Relaxed surfaces of Hf6NiAlSb (I4cm)

Miller indices refer to the conventional cell with roughly a = 6.7 Å, c = 15.9 Å. A slab's termination, or an adsorbate's site, needn't be the most stable one. Unless it was free, the lattice is the bulk crystal's, which may come from another functional.

A (001) slab (4 Al, 24 Hf, 4 Ni and 4 Sb atoms), relaxed in r2SCAN with the first 12 atoms held:
36
Lattice="6.7426 0 0 0 6.7426 0 0 0 29.3773" pbc="T T F"
Hf 2.342 1.03 12.448
Hf 5.713 2.342 12.448
Hf 1.03 4.401 12.448
Hf 4.401 5.713 12.448
Sb 0 0 13.948
Sb 3.371 3.371 13.948
Hf 4.427 1.056 15.429
Hf 1.056 2.316 15.429
Hf 5.687 4.427 15.429
Hf 2.316 5.687 15.429
Ni 0 0 16.559
Ni 3.371 3.371 16.559
Hf 2.285 1.087 7.668
Hf 5.656 2.285 7.668
Hf 1.087 4.458 7.668
Hf 4.458 5.656 7.668
Ni 0 0 8.525
Ni 3.371 3.371 8.525
Hf 4.391 1.02 9.95
Hf 1.02 2.351 9.95
Hf 5.723 4.391 9.95
Hf 2.351 5.723 9.95
Al 0 0 11.089
Al 3.371 3.371 11.089
Hf 2.343 1.028 17.881
Hf 5.714 2.343 17.881
Hf 1.028 4.4 17.881
Hf 4.4 5.714 17.881
Al 0 0 19.059
Al 3.371 3.371 19.059
Hf 4.461 1.09 20.358
Hf 1.09 2.282 20.358
Hf 5.653 4.461 20.358
Hf 2.282 5.653 20.358
Sb 0 0 21.911
Sb 3.371 3.371 21.911

A (001) slab (4 Al, 24 Hf, 4 Ni and 4 Sb atoms), relaxed in r2SCAN with the first 14 atoms held:
36
Lattice="6.7426 0 0 0 6.7426 0 0 0 30.8585" pbc="T T F"
Al 0 0 12.567
Al 3.371 3.371 12.567
Hf 2.342 1.03 13.93
Hf 5.713 2.342 13.93
Hf 1.03 4.401 13.93
Hf 4.401 5.713 13.93
Sb 0 0 15.429
Sb 3.371 3.371 15.429
Hf 4.427 1.056 16.911
Hf 1.056 2.316 16.911
Hf 5.687 4.427 16.911
Hf 2.316 5.687 16.911
Ni 0 0 18.04
Ni 3.371 3.371 18.04
Sb 0 0 7.462
Hf 2.259 1.119 9.085
Hf 5.624 2.259 9.085
Hf 1.119 4.483 9.085
Hf 4.483 5.624 9.085
Ni 3.371 3.371 9.973
Ni 0 0 10.111
Hf 4.39 1.005 11.436
Hf 1.005 2.353 11.436
Hf 5.737 4.39 11.436
Hf 2.353 5.737 11.436
Hf 2.343 1.038 19.359
Hf 5.704 2.343 19.359
Hf 1.038 4.399 19.359
Hf 4.399 5.704 19.359
Al 0 0 20.52
Al 3.371 3.371 20.491
Hf 4.417 1.07 21.733
Hf 1.07 2.326 21.733
Hf 5.672 4.417 21.733
Hf 2.326 5.672 21.733
Sb 3.371 3.371 23.336
